Relaxed structures: I41/amd NbBO4(100) on I-42d CuInS2(101)

2 cells of NbBO4(100) on 2 of CuInS2(101), with [001] along [010]; the film is strained by +0.3% and −0.4% in the plane and +0.2% along its normal. The learned potential PET-MAD placed the film on the substrate, for up to three pairs of terminations. DFT then relaxed up to 6 Å on each side of the interface, with the rest of the substrate held and the rest of the film rigid, and the same atoms of each slab alone.

The interface (24 B, 20 Cu, 20 In, 24 Nb, 96 O and 40 S atoms), relaxed in r2SCAN+rVV10:
224
Lattice="5.4971 0 0 0 12.3887 0 0 0 56" pbc="T T F"
S 1.465 2.058 6.685
S 4.213 8.253 6.685
Cu 5.491 0.662 7.322
Cu 2.743 6.857 7.322
Cu 0.31 3.42 7.973
Cu 3.058 9.614 7.973
S 1.242 5.568 8.152
S 3.99 11.762 8.152
In 2.645 1.441 8.733
In 5.393 7.635 8.733
S 4.224 3.237 9.516
S 1.476 9.432 9.516
In 2.75 5.154 10.101
In 0.001 11.348 10.101
S 1.394 0.859 10.84
S 4.143 7.053 10.84
Cu 0.013 2.629 11.323
Cu 2.761 8.823 11.323
S 1.215 4.486 11.935
S 3.963 10.68 11.935
Cu 2.748 0.145 12.55
Cu 0 6.339 12.55
S 4.123 1.927 13.023
S 1.374 8.122 13.023
In 2.748 3.852 13.782
In 0 10.046 13.782
S 4.282 5.705 14.398
S 1.534 11.899 14.398
In 0 1.364 15.014
In 2.748 7.559 15.014
S 1.374 3.289 15.772
S 4.123 9.483 15.772
Cu 0 5.071 16.245
Cu 2.748 11.266 16.245
S 3.963 0.73 16.861
S 1.215 6.925 16.861
Cu 2.748 2.584 17.477
Cu 0 8.778 17.477
S 4.123 4.367 17.95
S 1.374 10.561 17.95
In 0 0.097 18.708
In 2.748 6.291 18.708
S 1.534 1.95 19.324
S 4.282 8.144 19.324
In 0 3.803 19.94
In 2.748 9.998 19.94
S 1.374 5.728 20.699
S 4.123 11.922 20.699
Cu 2.748 1.316 21.171
Cu 0 7.51 21.171
S 3.963 3.17 21.787
S 1.215 9.364 21.787
Cu 2.748 5.023 22.403
Cu 0 11.217 22.403
S 1.374 0.611 22.876
S 4.123 6.806 22.876
In 0 2.536 23.634
In 2.748 8.73 23.634
S 1.534 4.389 24.25
S 4.282 10.584 24.25
In 2.748 0.048 24.866
In 0 6.243 24.866
S 4.003 2.037 25.576
S 1.474 8.115 25.624
Cu 0.11 9.897 25.99
Cu 2.68 3.929 26.243
S 1.209 11.815 26.697
S 4.103 5.6 26.857
Cu 5.413 1.243 27.233
Cu 2.819 7.403 27.389
S 0.925 3.26 27.66
S 4.359 9.183 27.744
In 3.036 11.188 28.234
In 2.917 2.534 28.761
S 4.318 0.668 29.171
S 1.497 7.075 29.177
In 5.463 5.122 29.29
In 0.117 9.038 29.968
S 3.023 4.564 30.094
S 2.416 10.113 30.319
O 5.263 4.379 31.504
O 0.358 1.246 31.605
O 0.153 7.555 31.627
O 5.092 10.433 31.578
O 3.716 0.136 32.494
O 3.753 2.316 32.468
B 4.751 1.235 32.553
O 1.634 3.261 32.642
B 0.643 4.349 32.617
Nb 3.448 4.338 32.587
O 1.593 5.467 32.641
O 3.715 6.362 32.57
Nb 1.905 1.244 32.734
B 4.679 7.462 32.677
O 3.662 8.529 32.709
B 0.524 10.523 32.702
Nb 3.296 10.542 32.677
O 1.515 11.627 32.718
Nb 1.894 7.43 32.764
O 1.494 9.417 32.822
O 5.142 4.322 33.745
O 0.084 1.248 33.809
O 0.096 7.381 33.841
O 5.057 10.583 33.808
O 2.333 1.243 34.677
O 2.925 4.343 34.663
O 2.323 7.401 34.692
O 2.886 10.547 34.69
O 4.242 0.136 35.811
Nb 0.531 1.241 35.788
B 3.291 1.242 35.811
O 4.246 2.349 35.807
O 0.969 3.225 35.767
B 1.943 4.335 35.765
Nb 4.672 4.333 35.775
O 0.963 5.438 35.777
O 4.247 6.321 35.822
Nb 0.532 7.427 35.809
B 3.294 7.425 35.814
O 4.239 8.537 35.794
O 0.954 9.42 35.781
B 1.914 10.533 35.789
Nb 4.657 10.534 35.792
O 0.955 11.642 35.795
O 2.323 1.238 36.901
O 2.874 4.335 36.902
O 2.323 7.433 36.901
O 2.874 10.529 36.902
O 0.126 1.239 37.792
O 5.071 4.333 37.792
O 0.126 7.434 37.792
O 5.071 10.528 37.792
O 3.697 0.134 38.904
Nb 1.91 1.238 38.904
B 4.663 1.238 38.904
O 3.697 2.341 38.904
O 1.5 3.232 38.904
B 0.534 4.335 38.904
Nb 3.287 4.335 38.904
O 1.5 5.439 38.904
O 3.697 6.329 38.904
Nb 1.91 7.432 38.904
B 4.663 7.432 38.904
O 3.697 8.536 38.904
O 1.5 9.426 38.904
B 0.534 10.53 38.904
Nb 3.287 10.529 38.904
O 1.5 11.633 38.904
O 0.126 1.237 40.016
O 5.071 4.335 40.016
O 0.126 7.432 40.016
O 5.071 10.53 40.016
O 2.323 1.236 40.906
O 2.874 4.337 40.906
O 2.323 7.431 40.906
O 2.874 10.531 40.906
O 4.248 0.134 42.018
Nb 0.538 1.238 42.018
B 3.282 1.238 42.018
O 4.248 2.342 42.019
O 0.949 3.231 42.018
B 1.915 4.335 42.018
Nb 4.659 4.335 42.018
O 0.949 5.438 42.018
O 4.248 6.329 42.018
Nb 0.538 7.432 42.018
B 3.282 7.432 42.018
O 4.248 8.536 42.019
O 0.949 9.426 42.018
B 1.915 10.529 42.018
Nb 4.659 10.529 42.018
O 0.949 11.633 42.018
O 2.323 1.238 43.13
O 2.874 4.335 43.13
O 2.323 7.433 43.13
O 2.874 10.529 43.13
O 0.126 1.239 44.021
O 5.071 4.333 44.021
O 0.126 7.434 44.021
O 5.071 10.528 44.021
O 3.713 0.129 45.119
Nb 1.923 1.237 45.129
B 4.668 1.237 45.126
O 3.712 2.346 45.121
O 1.486 3.225 45.12
B 0.53 4.333 45.126
Nb 3.275 4.335 45.129
O 1.485 5.443 45.12
O 3.713 6.323 45.119
Nb 1.923 7.431 45.129
B 4.668 7.432 45.126
O 3.712 8.541 45.121
O 1.486 9.42 45.12
B 0.53 10.528 45.126
Nb 3.275 10.529 45.129
O 1.485 11.638 45.12
O 0.141 1.239 46.249
O 5.058 4.334 46.249
O 0.141 7.433 46.249
O 5.058 10.528 46.249
O 2.38 1.236 47.1
O 2.817 4.334 47.102
O 2.38 7.43 47.1
O 2.817 10.528 47.102
Nb 0.627 1.237 48.205
Nb 4.571 4.332 48.206
Nb 0.627 7.431 48.205
Nb 4.571 10.527 48.206
O 4.278 0.153 48.38
B 3.264 1.234 48.361
O 4.276 2.32 48.381
O 0.92 3.25 48.381
B 1.934 4.333 48.36
O 0.92 5.417 48.38
O 4.278 6.347 48.38
B 3.264 7.429 48.361
O 4.276 8.514 48.381
O 0.92 9.445 48.381
B 1.934 10.527 48.36
O 0.92 11.612 48.38
O 2.202 1.237 49.326
O 2.996 4.335 49.327
O 2.202 7.431 49.326
O 2.996 10.53 49.327

The strained slab of I41/amd NbBO4(100) alone (24 B, 24 Nb and 96 O atoms), relaxed in r2SCAN+rVV10:
144
Lattice="5.4971 0 0 0 12.3887 0 0 0 32" pbc="T T F"
O 0.258 1.241 7.149
O 4.951 4.338 7.149
O 0.258 7.435 7.149
O 4.951 10.532 7.149
O 3.665 0.161 8.076
B 4.684 1.241 8.111
O 3.666 2.321 8.077
O 1.543 3.258 8.077
B 0.524 4.338 8.111
O 1.543 5.418 8.077
O 3.666 6.355 8.076
B 4.684 7.435 8.111
O 3.666 8.515 8.077
O 1.543 9.452 8.077
B 0.524 10.532 8.111
O 1.543 11.612 8.077
Nb 1.836 1.241 8.255
Nb 3.372 4.338 8.255
Nb 1.836 7.435 8.255
Nb 3.372 10.532 8.255
O 0.068 1.24 9.361
O 5.14 4.338 9.361
O 0.068 7.435 9.361
O 5.14 10.533 9.361
O 2.308 1.24 10.213
O 2.9 4.339 10.213
O 2.308 7.435 10.213
O 2.9 10.533 10.213
O 4.24 0.131 11.34
Nb 0.53 1.241 11.334
B 3.284 1.241 11.338
O 4.24 2.352 11.339
O 0.968 3.228 11.339
B 1.924 4.338 11.339
Nb 4.678 4.338 11.334
O 0.968 5.449 11.34
O 4.24 6.325 11.34
Nb 0.53 7.436 11.334
B 3.284 7.436 11.339
O 4.24 8.546 11.339
O 0.968 9.423 11.339
B 1.924 10.533 11.339
Nb 4.678 10.533 11.333
O 0.968 11.643 11.34
O 2.328 1.242 12.441
O 2.88 4.338 12.441
O 2.328 7.436 12.441
O 2.88 10.532 12.441
O 0.131 1.243 13.331
O 5.077 4.337 13.331
O 0.131 7.437 13.331
O 5.077 10.531 13.331
O 3.703 0.138 14.443
Nb 1.916 1.241 14.443
B 4.669 1.241 14.443
O 3.703 2.345 14.443
O 1.505 3.235 14.443
B 0.539 4.339 14.443
Nb 3.292 4.338 14.443
O 1.505 5.442 14.443
O 3.703 6.332 14.443
Nb 1.916 7.436 14.443
B 4.669 7.436 14.443
O 3.703 8.539 14.443
O 1.505 9.429 14.443
B 0.539 10.533 14.443
Nb 3.292 10.533 14.443
O 1.505 11.637 14.443
O 0.131 1.241 15.555
O 5.077 4.339 15.555
O 0.131 7.435 15.555
O 5.077 10.533 15.555
O 2.328 1.24 16.445
O 2.88 4.34 16.445
O 2.328 7.434 16.445
O 2.88 10.534 16.445
O 4.254 0.138 17.557
Nb 0.544 1.241 17.557
B 3.288 1.241 17.557
O 4.254 2.345 17.558
O 0.954 3.235 17.557
B 1.92 4.338 17.557
Nb 4.664 4.338 17.557
O 0.954 5.442 17.558
O 4.254 6.332 17.557
Nb 0.544 7.436 17.557
B 3.288 7.436 17.557
O 4.254 8.54 17.558
O 0.954 9.429 17.557
B 1.92 10.533 17.557
Nb 4.664 10.533 17.557
O 0.954 11.636 17.558
O 2.328 1.242 18.669
O 2.88 4.338 18.669
O 2.328 7.436 18.669
O 2.88 10.532 18.669
O 0.131 1.243 19.56
O 5.077 4.337 19.56
O 0.131 7.437 19.56
O 5.077 10.531 19.56
O 3.719 0.132 20.658
Nb 1.928 1.241 20.668
B 4.673 1.241 20.665
O 3.717 2.35 20.66
O 1.491 3.229 20.66
B 0.535 4.337 20.665
Nb 3.281 4.339 20.668
O 1.49 5.447 20.66
O 3.719 6.326 20.658
Nb 1.928 7.435 20.668
B 4.673 7.435 20.665
O 3.717 8.544 20.66
O 1.491 9.423 20.66
B 0.535 10.531 20.665
Nb 3.281 10.533 20.668
O 1.49 11.641 20.66
O 0.147 1.242 21.788
O 5.063 4.338 21.788
O 0.147 7.436 21.788
O 5.063 10.532 21.788
O 2.386 1.239 22.639
O 2.823 4.337 22.641
O 2.386 7.434 22.639
O 2.823 10.531 22.641
Nb 0.632 1.24 23.744
Nb 4.576 4.336 23.745
Nb 0.632 7.434 23.744
Nb 4.576 10.53 23.745
O 4.284 0.157 23.919
B 3.27 1.238 23.9
O 4.282 2.323 23.92
O 0.926 3.254 23.92
B 1.939 4.337 23.899
O 0.926 5.421 23.919
O 4.284 6.351 23.919
B 3.27 7.432 23.9
O 4.282 8.517 23.92
O 0.926 9.448 23.92
B 1.939 10.531 23.899
O 0.926 11.615 23.919
O 2.207 1.24 24.865
O 3.001 4.339 24.866
O 2.207 7.434 24.865
O 3.001 10.533 24.866

The interface (24 B, 20 Cu, 20 In, 24 Nb, 96 O and 40 S atoms), relaxed in r2SCAN+rVV10:
224
Lattice="5.4971 0 0 0 12.3887 0 0 0 56" pbc="T T F"
S 1.353 5.666 6.502
S 4.101 11.86 6.502
S 4.359 3.288 7.703
S 1.611 9.483 7.703
In 3.139 1.217 7.787
In 0.39 7.411 7.787
In 2.766 5.019 8.368
In 0.017 11.214 8.368
S 1.266 0.827 9.285
S 4.014 7.021 9.285
Cu 5.394 2.672 9.643
Cu 2.646 8.867 9.643
S 1.237 4.461 10.287
S 3.985 10.655 10.287
Cu 2.767 0.115 10.889
Cu 0.018 6.309 10.889
S 4.109 1.922 11.399
S 1.361 8.117 11.399
In 2.748 3.852 12.146
In 0 10.046 12.146
S 4.282 5.705 12.762
S 1.534 11.899 12.762
In 0 1.364 13.378
In 2.748 7.559 13.378
S 1.374 3.289 14.137
S 4.123 9.483 14.137
Cu 0 5.071 14.61
Cu 2.748 11.266 14.61
S 3.963 0.73 15.225
S 1.215 6.925 15.225
Cu 2.748 2.584 15.841
Cu 0 8.778 15.841
S 4.123 4.367 16.314
S 1.374 10.561 16.314
In 0 0.097 17.073
In 2.748 6.291 17.073
S 1.534 1.95 17.689
S 4.282 8.144 17.689
In 0 3.803 18.304
In 2.748 9.998 18.304
S 1.374 5.728 19.063
S 4.123 11.922 19.063
Cu 2.748 1.316 19.536
Cu 0 7.51 19.536
S 3.963 3.17 20.152
S 1.215 9.364 20.152
Cu 2.748 5.023 20.767
Cu 0 11.217 20.767
S 1.374 0.611 21.24
S 4.123 6.806 21.24
In 0 2.536 21.999
In 2.748 8.73 21.999
S 1.534 4.389 22.615
S 4.282 10.584 22.615
In 2.748 0.048 23.231
In 0 6.243 23.231
S 4.123 1.972 23.989
S 1.374 8.167 23.989
Cu 2.748 3.755 24.462
Cu 0 9.95 24.462
S 3.963 5.609 25.078
S 1.215 11.803 25.078
Cu 0.039 1.276 25.639
Cu 2.723 7.463 25.713
S 1.379 3.077 26.125
S 4.103 9.219 26.212
In 0.072 5.024 26.881
In 2.733 11.149 26.969
S 4.331 0.665 27.47
S 1.43 6.938 27.558
In 2.93 2.625 28.002
In 5.105 8.58 28.427
S 1.029 10.742 28.739
Cu 0.448 0.537 29.024
S 4.29 4.513 28.963
Cu 3.011 6.338 29.081
S 1.89 1.887 30.004
Cu 0.363 3.496 30.239
S 3.179 8.226 30.251
Cu 1.069 9.342 30.439
O 0.626 4.94 31.744
O 0.101 8.196 31.728
O 5.315 1.97 31.826
O 0.657 11.151 31.79
O 4.014 3.932 32.724
B 5.066 5.001 32.75
O 4.094 6.099 32.664
O 4.08 10.127 32.739
O 4.043 12.293 32.684
O 1.861 0.813 32.831
B 0.857 1.917 32.849
O 1.939 6.997 32.82
Nb 3.785 8.105 32.759
B 5.08 11.199 32.769
Nb 3.669 1.908 32.902
O 1.872 3.001 32.871
Nb 2.242 5.02 32.911
B 0.97 8.105 32.854
O 1.961 9.2 32.909
Nb 2.255 11.209 32.937
O 5.441 1.892 34.022
O 0.432 5.019 33.974
O 5.477 8.069 33.959
O 0.434 11.234 34.004
O 3.274 8.09 34.847
O 3.243 1.902 34.867
O 2.675 5.014 34.855
O 2.682 11.223 34.865
B 2.293 8.103 35.944
O 1.319 9.215 35.944
O 1.313 0.802 35.986
B 2.265 1.911 35.981
Nb 5.02 1.91 35.989
O 1.314 3.024 35.974
O 4.591 3.899 35.976
Nb 0.88 5.015 35.972
B 3.64 5.008 35.988
O 4.597 6.111 35.99
O 1.317 6.995 35.959
Nb 5.016 8.103 35.96
O 4.595 10.096 35.983
Nb 0.882 11.199 35.979
B 3.646 11.206 35.997
O 4.595 12.312 36
O 3.227 1.91 37.082
O 2.675 5.008 37.082
O 3.227 8.104 37.082
O 2.675 11.203 37.082
O 5.424 1.909 37.972
O 0.478 5.009 37.972
O 5.424 8.104 37.972
O 0.478 11.204 37.972
O 1.852 0.807 39.084
B 0.886 1.911 39.084
Nb 3.64 1.911 39.084
O 1.852 3.014 39.085
O 4.05 3.904 39.084
Nb 2.263 5.008 39.084
B 5.016 5.008 39.084
O 4.05 6.111 39.084
O 1.852 7.002 39.084
B 0.886 8.105 39.084
Nb 3.64 8.105 39.084
O 1.852 9.209 39.085
O 4.05 10.098 39.084
Nb 2.263 11.202 39.084
B 5.016 11.202 39.084
O 4.05 12.305 39.084
O 5.424 1.911 40.196
O 0.478 5.007 40.196
O 5.424 8.105 40.196
O 0.478 11.202 40.196
O 3.227 1.912 41.087
O 2.675 5.006 41.087
O 3.227 8.107 41.087
O 2.675 11.201 41.087
O 1.302 0.807 42.198
B 2.267 1.911 42.199
Nb 5.011 1.911 42.199
O 1.302 3.014 42.199
O 4.601 3.904 42.198
Nb 0.891 5.008 42.199
B 3.635 5.008 42.199
O 4.601 6.112 42.199
O 1.302 7.001 42.198
B 2.267 8.105 42.199
Nb 5.011 8.105 42.199
O 1.302 9.208 42.199
O 4.601 10.099 42.198
Nb 0.891 11.202 42.199
B 3.635 11.202 42.199
O 4.601 12.306 42.199
O 3.227 1.91 43.311
O 2.675 5.008 43.311
O 3.227 8.104 43.311
O 2.675 11.203 43.311
O 5.424 1.909 44.201
O 0.478 5.009 44.201
O 5.424 8.104 44.201
O 0.478 11.204 44.201
O 1.839 0.801 45.301
B 0.882 1.909 45.307
Nb 3.628 1.911 45.31
O 1.837 3.019 45.301
O 4.066 3.898 45.3
Nb 2.275 5.007 45.309
B 5.02 5.007 45.306
O 4.065 6.116 45.301
O 1.839 6.995 45.301
B 0.882 8.103 45.307
Nb 3.628 8.105 45.31
O 1.837 9.213 45.301
O 4.066 10.093 45.3
Nb 2.275 11.201 45.309
B 5.02 11.202 45.306
O 4.065 12.311 45.301
O 5.411 1.91 46.429
O 0.494 5.008 46.429
O 5.411 8.104 46.429
O 0.494 11.203 46.429
O 3.17 1.909 47.282
O 2.733 5.006 47.281
O 3.17 8.104 47.282
O 2.733 11.2 47.281
Nb 4.923 1.908 48.386
Nb 0.98 5.006 48.385
Nb 4.923 8.102 48.386
Nb 0.98 11.201 48.385
B 2.287 1.909 48.541
B 3.617 5.004 48.541
B 2.287 8.103 48.541
B 3.617 11.199 48.541
O 1.273 0.826 48.562
O 1.273 2.993 48.56
O 4.631 3.923 48.56
O 4.629 6.09 48.562
O 1.273 7.02 48.562
O 1.273 9.187 48.56
O 4.631 10.117 48.56
O 4.629 12.284 48.562
O 3.349 1.911 49.507
O 2.554 5.006 49.507
O 3.349 8.105 49.507
O 2.554 11.201 49.507
